Relaxed point defects in SiO2 (P43212)

Each is one defect in a periodic cell, named by the atoms that it adds and removes. Nearby atoms may have rearranged, and its site needn't be the most stable one. Unless it was free, the lattice is the bulk crystal's, which may come from another functional.

Al in place of one Si atom (AlO48Si23, charge +2, atomic moments summing to 0.9 μB), loosely relaxed in r2SCAN:
72
Lattice="-7.5278 -7.5278 0 7.5278 -7.5278 0 0 -7.5278 8.6421" pbc="T T T"
Si 0.875 -10.006 -0.001
Si -2.417 -6.621 0.021
Al 0.887 -2.512 0.066
O 0.916 -8.439 0.346
O -6.605 -8.35 0.415
O -2.807 -7.969 0.813
O 4.718 -7.923 0.84
O -2.719 -12.822 0.871
O -2.693 -5.336 0.95
O 1.099 -13.409 1.214
O 1.075 -6.053 1.306
O 0.965 -10.806 1.393
O 0.926 -3.461 1.493
O -2.988 -10.4 1.724
O 4.631 -10.374 1.678
Si 1.369 -12.151 2.188
Si -3.104 -11.941 2.16
Si 4.452 -11.897 2.174
Si -2.891 -8.853 2.151
Si 4.632 -8.839 2.157
Si 1.359 -4.792 2.274
O -4.603 -12.282 2.645
O 2.919 -12.128 2.611
O 3.25 -8.509 2.921
O -4.225 -8.455 2.959
O -1.632 -16.098 3.115
O -1.577 -8.614 3.057
O -2.132 -12.263 3.394
O 5.394 -12.171 3.446
O 0.5 -12.275 3.532
O 0.516 -4.936 3.628
O 0.859 -15.873 3.834
O 0.848 -8.287 3.937
Si 2.398 -15.975 4.284
Si -0.662 -15.693 4.332
Si -0.864 -12.608 4.323
Si 2.404 -8.442 4.289
Si -0.705 -8.159 4.333
Si -0.901 -5.107 4.376
O -0.901 -14.156 4.746
O -1.081 -6.656 4.767
O -4.918 -9.799 5.137
O 2.651 -9.801 5.125
O -4.606 -14.715 5.155
O 2.822 -14.701 5.173
O -0.926 -16.606 5.63
O -1.061 -9.096 5.595
O -0.949 -11.728 5.667
O 6.657 -11.736 5.709
O -4.642 -12.242 5.968
O 2.936 -12.235 5.978
Si -4.497 -10.699 6.403
Si 3.125 -10.687 6.383
Si -1.292 -17.918 6.49
Si -4.616 -13.772 6.45
Si 2.889 -13.769 6.473
Si -1.4 -10.406 6.465
O -2.873 -17.926 6.771
O -2.967 -10.421 6.808
O -3.3 -14.065 7.324
O 4.234 -14.107 7.291
O -5.955 -14.042 7.319
O 1.581 -13.977 7.384
O 2.118 -17.917 7.689
O 2.227 -10.385 7.677
O -0.584 -10.33 7.848
O -0.514 -17.884 7.9
O -0.863 -14.162 8.25
O 6.663 -14.165 8.237
Si 0.685 -21.873 8.624
Si 0.674 -14.422 8.633
Si 5.104 -14.139 8.638

Fe in place of one Si atom (FeO48Si23, charge -2, atomic moments summing to 3.9 μB), loosely relaxed in r2SCAN:
72
Lattice="-7.5278 -7.5278 0 7.5278 -7.5278 0 0 -7.5278 8.6421" pbc="T T T"
Si 5.103 -6.535 0.028
O 0.933 -8.456 0.06
Si -2.539 -6.66 0.064
O -6.249 -8.574 0.658
O 4.957 -7.997 0.754
O -3.058 -5.305 0.777
O -2.92 -7.951 0.95
O 0.986 -3.641 1.063
O -2.806 -12.955 1.166
O 1.299 -6.218 1.32
O 0.747 -10.727 1.384
O 0.665 -13.415 1.722
O 4.79 -10.425 1.731
O -2.875 -10.414 1.811
Si 4.275 -11.912 2.089
Si 4.75 -8.848 2.083
Si 1.364 -4.789 2.091
Si 1.139 -12.039 2.293
Si -3.14 -11.928 2.327
Si -2.827 -8.869 2.26
O 2.748 -11.91 2.561
O -4.7 -12.094 2.729
O 3.302 -8.53 2.74
O -1.415 -8.549 2.988
O -1.609 -16.044 3.148
O 5.191 -12.502 3.285
O -4.056 -8.567 3.254
O 0.313 -4.805 3.307
O -2.242 -12.178 3.643
O 0.4 -11.795 3.739
O 0.901 -15.993 3.932
O 0.997 -8.242 3.95
Si 2.586 -8.401 4.182
Si -1.001 -5.115 4.18
Si -0.616 -15.62 4.333
Si -0.568 -8.143 4.311
Si 2.418 -16.055 4.462
Si -0.875 -12.464 4.465
O -0.723 -14.054 4.689
O -0.949 -6.629 4.719
O -4.266 -14.652 4.9
O 2.86 -9.763 5.014
O 2.75 -14.747 5.335
O 6.493 -11.578 5.378
O -4.971 -9.865 5.354
O -0.99 -9.14 5.492
O -1.026 -16.466 5.656
O 2.96 -12.227 5.909
O -0.993 -11.754 5.911
O -4.39 -12.306 6.085
Si -4.514 -13.916 6.347
Si 3.125 -10.669 6.321
Si -1.34 -17.883 6.378
Si 2.738 -13.691 6.548
Si -4.384 -10.778 6.554
Si -1.318 -10.304 6.563
O -2.886 -17.933 6.826
O -5.892 -14.395 6.912
O -2.895 -10.269 6.912
O -3.202 -14.307 7.257
O 1.299 -13.771 7.299
O 2.108 -10.352 7.497
O 3.871 -14.051 7.599
O -0.42 -17.981 7.686
O 2.226 -18.102 7.867
O -0.465 -10.087 7.889
O 6.473 -13.788 7.979
Si 0.865 -17.591 8.577
Si 0.646 -14.405 8.637
Fe -6.813 -14.337 8.639
O -0.931 -14.107 8.585
Si 0.995 -9.948 8.621

Fe in place of one Si atom (FeO48Si23, atomic moments summing to 3.8 μB), relaxed in r2SCAN:
72
Lattice="-7.5278 -7.5278 0 7.5278 -7.5278 0 0 -7.5278 8.6421" pbc="T T T"
Si 1.021 -9.88 0.045
Si 0.666 -6.804 0.101
Si 4.908 -6.543 0.072
Si -2.425 -6.648 0.15
O 0.288 -1.055 0.171
O 1.04 -8.328 0.438
O 1.548 -13.223 0.697
O 4.175 -5.283 0.787
O -2.825 -8.032 0.884
O 4.712 -7.931 0.858
O -2.614 -5.421 1.177
O 0.763 -3.343 1.249
O 0.99 -10.72 1.416
O 0.962 -5.95 1.438
O 4.637 -10.426 1.702
Si 1.388 -12.187 1.944
O -2.81 -10.449 1.894
Si -3.326 -11.952 2.156
Si 4.673 -8.878 2.154
Si 1.172 -4.558 2.225
Si 4.393 -11.911 2.289
Si -2.777 -8.878 2.254
O 2.837 -12.143 2.644
O -4.833 -11.912 2.722
O 0.283 -12.674 2.997
O -1.396 -8.561 3.037
O 3.326 -8.542 2.969
O -1.541 -16.165 3.053
O -2.359 -12.696 3.208
O -4.051 -8.464 3.158
O 0.267 -4.538 3.547
O 5.183 -12.13 3.676
O 0.933 -15.977 3.841
Si -0.96 -12.789 4.01
O 0.991 -8.254 4.095
Si -0.605 -15.767 4.296
Si 2.449 -15.958 4.396
Si 2.569 -8.389 4.375
Si -0.587 -8.121 4.366
Si -0.985 -5.013 4.44
O -0.865 -14.229 4.725
O -0.944 -6.593 4.723
O -4.336 -14.592 5.084
O -0.909 -11.618 5.103
O 2.665 -14.594 5.231
O -4.846 -9.746 5.304
O 2.833 -9.694 5.285
O -0.95 -16.678 5.571
O -1.042 -9.044 5.617
O 6.591 -11.784 5.857
O -4.844 -12.242 6.186
O 2.989 -12.133 6.155
Si -1.284 -10.526 6.224
Si -4.578 -13.806 6.475
Si 2.858 -13.689 6.547
Si -4.413 -10.716 6.512
Si -1.26 -17.9 6.572
Si 3.191 -10.588 6.576
O -2.813 -10.669 6.707
O -2.807 -17.857 7.024
O -5.916 -14.56 7.038
O 4.214 -14.213 7.265
O -3.337 -13.983 7.48
O 1.574 -13.822 7.516
O -0.318 -10.775 7.488
O 2.234 -10.174 7.816
O -0.312 -17.764 7.858
O 2.365 -17.767 7.858
O -0.885 -14.215 8.318
Fe -6.96 -14.405 8.448
Si 0.761 -10.101 8.481
O -1.047 -21.223 8.615

Fe in place of one Si atom (FeO48Si23, charge +2, atomic moments summing to 1.9 μB), relaxed in r2SCAN:
72
Lattice="-7.5278 -7.5278 0 7.5278 -7.5278 0 0 -7.5278 8.6421" pbc="T T T"
Si 0.894 -9.993 0.026
Si 0.59 -6.911 0.028
Si 5.054 -6.617 0.118
O 0.85 -8.445 0.421
O -6.693 -8.465 0.605
O -2.987 -7.963 0.777
O -2.805 -5.324 0.837
O 4.923 -8.017 0.861
O -2.493 -12.873 1.076
O 1.013 -3.402 1.169
O 0.961 -13.452 1.253
O 0.931 -6.017 1.325
O 0.95 -10.829 1.416
O -2.889 -10.372 1.769
O 4.599 -10.436 1.786
Si 1.327 -4.682 2.128
Si 4.419 -11.989 2.157
Si -3.083 -11.892 2.239
Si 4.708 -8.894 2.208
Si -2.903 -8.804 2.151
Si 1.331 -12.117 2.257
O -4.634 -12.231 2.484
O 2.872 -12.26 2.601
O -1.544 -8.403 2.925
O 3.326 -8.389 2.875
O -4.197 -8.463 3.049
O -1.563 -16.208 3.185
O 5.349 -12.417 3.388
O 0.396 -12.358 3.513
O 0.451 -4.558 3.465
O -2.267 -12.171 3.598
O 0.897 -15.76 3.936
O 0.888 -8.56 3.879
Si 2.449 -8.474 4.218
Si -0.638 -8.161 4.233
Si -0.847 -5.067 4.288
Si 2.44 -15.911 4.383
Si -0.642 -15.7 4.409
Si -0.943 -12.623 4.401
O -0.684 -6.619 4.698
O -1.033 -14.176 4.778
O -4.764 -14.634 5.052
O 2.905 -9.767 5.063
O -4.91 -9.737 5.249
O 2.894 -14.623 5.25
O -1.166 -9.077 5.455
O 6.556 -11.744 5.645
O -0.885 -16.613 5.709
O -0.815 -11.716 5.719
O -4.813 -12.205 6.097
O 2.849 -12.146 6.142
Si -4.599 -13.753 6.363
Si 3.168 -10.595 6.419
Si -1.364 -10.36 6.405
Si -1.285 -17.951 6.516
Si -4.475 -10.657 6.488
Si 2.83 -13.698 6.555
O -2.908 -10.514 6.808
O -2.848 -17.919 6.917
O -3.32 -14.107 7.229
O -5.943 -14.323 7.257
O 1.512 -14.005 7.422
O 4.133 -14.021 7.479
O 2.166 -10.029 7.575
O 2.231 -17.828 7.822
O -0.505 -10.155 7.766
O -0.418 -18.009 7.874
O 6.607 -14.171 8.044
O -0.943 -14.237 8.237
Si 0.886 -10.017 8.523
Fe -6.897 -14.452 8.615
Si -2.493 -14.181 8.624

Fe in place of one Si atom (FeO48Si23, charge -4, atomic moments summing to 3.8 μB), loosely relaxed in r2SCAN:
72
Lattice="-7.5278 -7.5278 0 7.5278 -7.5278 0 0 -7.5278 8.6421" pbc="T T T"
Si 0.897 -9.965 0.027
Si 5.089 -6.632 0.105
Si -2.507 -6.543 0.125
O 0.842 -8.366 0.193
O -6.221 -8.444 0.293
O -2.8 -7.928 0.901
O -2.789 -12.804 0.962
O 4.981 -7.892 1.129
O 1.281 -5.945 1.086
O -2.756 -5.268 1.087
O 0.864 -3.367 1.102
O 0.724 -13.347 1.398
O 1.022 -10.669 1.451
O -2.682 -10.351 1.86
O 4.543 -10.343 1.946
Si 1.32 -4.609 1.995
Si 1.21 -12.114 2.211
Si -3.115 -11.865 2.212
Si 4.316 -11.887 2.338
Si -2.695 -8.777 2.274
Si 4.662 -8.79 2.434
O -4.699 -11.927 2.542
O 2.777 -12.174 2.683
O -4.089 -8.536 3.076
O -1.4 -8.33 3.053
O 3.394 -8.289 3.213
O 0.319 -4.728 3.247
O -1.513 -16.288 3.357
O 0.986 -8.065 3.403
O -2.297 -12.333 3.524
O 5.232 -12.306 3.603
O 0.357 -11.957 3.598
O 0.988 -15.906 4.001
Si -0.86 -5.083 4.302
Si 2.548 -16.023 4.397
Si -0.929 -12.522 4.372
Si -0.541 -15.666 4.46
Si 2.204 -8.411 4.509
Si -0.363 -8.173 4.451
O -0.786 -14.097 4.7
O -0.757 -6.573 4.826
O 2.892 -9.922 4.978
O 2.973 -14.745 5.271
O -4.788 -9.834 5.253
O -1.546 -9.107 5.331
O -4.631 -14.713 5.375
O -0.745 -19.065 5.52
O 0.821 -8.666 5.571
O -1.01 -11.707 5.748
O -0.79 -16.446 5.865
O 3.192 -12.337 6.045
O -4.691 -12.256 6.076
Si 3.198 -10.732 6.313
Si -1.409 -10.27 6.424
Si -1.223 -17.881 6.503
Si -4.418 -10.76 6.528
Si 2.851 -13.811 6.57
Si -4.894 -13.803 6.723
O -2.801 -17.919 6.791
O -2.912 -10.491 7.02
O 1.33 -13.917 7.135
O -3.368 -13.987 7.445
O 2.196 -10.531 7.551
O 3.8 -14.333 7.743
O -0.455 -10.092 7.703
O 2.181 -17.831 7.767
O -0.448 -17.994 7.912
O 6.41 -14.038 7.926
Fe -6.732 -14.257 8.236
O -0.934 -14.018 8.376
Si 0.981 -9.891 8.444
Si 0.623 -14.334 8.54

Fe in place of one Si atom (FeO48Si23, charge -3, atomic moments summing to 3.5 μB), loosely relaxed in r2SCAN:
72
Lattice="-7.5278 -7.5278 0 7.5278 -7.5278 0 0 -7.5278 8.6421" pbc="T T T"
Si 5.114 -6.53 0.047
O 0.929 -8.457 0.072
Si -2.541 -6.663 0.067
O -6.229 -8.569 0.642
O 4.987 -8.016 0.734
O -3.058 -5.291 0.753
O -2.924 -7.943 0.97
O 1.014 -3.643 1.027
O -2.794 -12.995 1.229
O 1.294 -6.217 1.324
O 0.719 -10.731 1.383
O 0.611 -13.423 1.744
O 4.783 -10.429 1.739
O -2.876 -10.421 1.788
Si 4.264 -11.92 2.08
Si 4.763 -8.848 2.074
Si 1.362 -4.778 2.08
Si 1.117 -12.046 2.288
Si -3.144 -11.923 2.345
Si -2.824 -8.88 2.268
O 2.731 -11.928 2.538
O -4.708 -12.085 2.74
O 3.315 -8.503 2.72
O -1.404 -8.575 2.992
O -1.589 -16.042 3.132
O 5.17 -12.527 3.277
O -4.056 -8.595 3.266
O 0.294 -4.762 3.285
O -2.253 -12.132 3.676
O 0.402 -11.787 3.749
O 0.909 -15.965 3.948
O 1.012 -8.266 3.951
Si 2.606 -8.4 4.17
Si -1.01 -5.112 4.162
Si -0.618 -15.61 4.334
Si -0.554 -8.148 4.308
Si 2.424 -16.064 4.482
Si -0.877 -12.449 4.477
O -0.748 -14.044 4.688
O -0.918 -6.625 4.702
O -4.257 -14.646 4.892
O 2.916 -9.772 4.979
O 2.791 -14.764 5.359
O 6.467 -11.582 5.369
O -5.001 -9.886 5.365
O -0.98 -9.128 5.504
O -1.049 -16.461 5.648
O 2.972 -12.234 5.896
O -0.975 -11.748 5.93
O -4.407 -12.319 6.112
Si 3.134 -10.672 6.302
Si -1.348 -17.882 6.371
Si -4.522 -13.935 6.354
Si 2.748 -13.691 6.559
Si -4.393 -10.786 6.567
Si -1.319 -10.296 6.568
O -2.889 -17.935 6.851
O -5.901 -14.446 6.889
O -2.899 -10.271 6.903
O -3.21 -14.333 7.262
O 1.297 -13.771 7.293
O 2.072 -10.336 7.432
O 3.863 -14.026 7.639
O -0.407 -17.986 7.665
O 2.241 -18.098 7.896
O -0.484 -10.066 7.905
O 6.473 -13.757 7.992
Fe 0.742 -21.834 8.636
Si 0.863 -17.592 8.577
Si 0.643 -14.405 8.635
O -0.934 -14.105 8.572
Si 0.998 -9.936 8.599

Fe in place of one Si atom (FeO48Si23, charge -1, atomic moments summing to 4.8 μB), loosely relaxed in r2SCAN:
72
Lattice="-7.5278 -7.5278 0 7.5278 -7.5278 0 0 -7.5278 8.6421" pbc="T T T"
Fe 0.653 -14.398 0.001
Si 0.897 -2.604 0.035
O 0.968 -8.419 0.066
Si -2.501 -6.615 0.055
O -6.622 -8.629 0.513
O 4.539 -5.243 0.723
O -3.042 -5.28 0.783
O -2.923 -7.926 0.898
O 4.557 -7.87 0.962
O 1.307 -6.166 1.322
O 0.743 -3.596 1.306
O 0.854 -10.674 1.405
O 1.013 -13.343 1.482
O 4.818 -10.382 1.671
O -2.764 -10.384 1.769
Si -3.125 -11.925 2.08
Si 4.373 -11.874 2.089
Si 4.654 -8.869 2.2
Si -2.807 -8.841 2.213
Si 1.357 -4.79 2.182
Si 1.299 -11.992 2.256
O -4.648 -12.021 2.617
O 2.869 -11.864 2.655
O -1.437 -8.472 2.987
O -1.605 -16.042 3.123
O 3.294 -8.784 3.057
O -2.131 -12.495 3.214
O 5.363 -12.44 3.229
O -4.073 -8.583 3.171
O 0.479 -4.923 3.524
O 0.441 -11.923 3.635
O 0.903 -16.077 3.821
O 0.943 -8.195 3.986
Si -0.585 -15.677 4.3
Si -0.897 -12.574 4.256
Si -0.621 -8.117 4.337
Si -0.943 -5.123 4.259
Si 2.41 -15.996 4.382
Si 2.48 -8.427 4.394
O -0.661 -14.114 4.653
O -1.018 -6.63 4.821
O -4.403 -14.609 5.007
O 2.61 -14.572 5.113
O -4.903 -9.687 5.415
O 2.552 -9.654 5.444
O 6.47 -11.606 5.47
O -0.994 -9.142 5.506
O -0.95 -16.496 5.646
O -1.244 -11.771 5.602
O -4.339 -12.181 5.989
O 3.034 -12.173 6.023
Si -1.314 -17.864 6.424
Si -4.473 -13.751 6.386
Si -1.336 -10.401 6.446
Si 2.734 -13.696 6.457
Si -4.344 -10.678 6.557
Si 3.131 -10.654 6.568
O -2.855 -17.82 6.874
O -2.849 -10.242 6.976
O -3.157 -14.199 7.237
O -5.827 -14.03 7.158
O 3.921 -14.308 7.343
O 1.352 -13.748 7.306
O -0.394 -17.979 7.737
O -0.334 -10.476 7.683
O 2.251 -18.085 7.863
O 2.292 -10.527 7.93
O 6.418 -14.175 8.133
Si 0.911 -17.549 8.585
Si 0.677 -14.37 8.638
Si 4.916 -14.167 8.614
O -0.899 -14.075 8.572

Fe in place of one Si atom (FeO48Si23, charge +1, atomic moments summing to 2.9 μB), relaxed in r2SCAN:
72
Lattice="-7.5278 -7.5278 0 7.5278 -7.5278 0 0 -7.5278 8.6421" pbc="T T T"
Si -2.459 -6.65 -0.001
Si 5.016 -6.648 0.108
Fe 0.969 -2.507 0.114
O -6.352 -8.343 0.26
O 0.902 -8.358 0.352
O -2.755 -8.031 0.771
O -2.538 -12.789 0.939
O 4.398 -7.836 1.01
O -2.57 -5.375 0.977
O 1.036 -13.451 1.106
O 1.076 -10.825 1.184
O 0.779 -5.958 1.279
O 4.648 -10.379 1.607
O 0.94 -3.365 1.599
O -3.112 -10.396 1.813
Si 1.365 -12.157 2.034
Si 4.454 -11.9 2.124
Si -3.115 -11.955 2.197
Si 4.612 -8.885 2.217
Si -2.88 -8.839 2.151
Si 1.316 -4.837 2.281
O -4.633 -12.439 2.511
O 2.909 -12.198 2.486
O -1.515 -16.054 2.946
O -4.155 -8.247 2.944
O -1.526 -8.674 3.019
O 0.428 -12.199 3.338
O 3.39 -8.828 3.268
O 5.353 -12.095 3.447
O -2.224 -12.219 3.513
O 0.492 -4.824 3.651
O 0.93 -15.952 3.853
O 0.901 -8.243 3.9
Si -0.614 -15.687 4.236
Si 2.484 -15.914 4.275
Si -0.837 -12.576 4.264
Si -0.666 -8.147 4.272
Si -0.951 -5.069 4.362
Si 2.396 -8.443 4.464
O -0.814 -14.139 4.646
O -1.088 -6.642 4.657
O -4.623 -9.758 5.018
O -4.606 -14.607 5.142
O 2.777 -14.66 5.236
O -1.029 -16.615 5.485
O -0.762 -11.699 5.627
O 2.36 -9.629 5.585
O -0.975 -9.047 5.574
O 6.543 -11.754 5.729
O 2.974 -12.188 5.96
O -4.668 -12.145 6.009
Si -1.33 -17.875 6.442
Si -4.727 -13.681 6.449
Si -4.365 -10.609 6.36
Si -1.272 -10.382 6.395
Si 2.862 -13.709 6.515
Si 3.107 -10.694 6.523
O -2.904 -17.821 6.829
O -2.815 -10.47 6.82
O -6.178 -13.947 7.148
O 4.167 -14.055 7.393
O 1.535 -13.842 7.414
O 2.211 -17.626 7.55
O -3.525 -14.035 7.452
O -0.445 -17.788 7.777
O -0.458 -10.261 7.841
O 2.336 -10.754 8.011
O -0.953 -14.22 8.06
O 6.55 -14.482 8.331
Si 0.938 -17.423 8.525
Si -6.925 -14.359 8.506
Si 0.566 -14.37 8.582
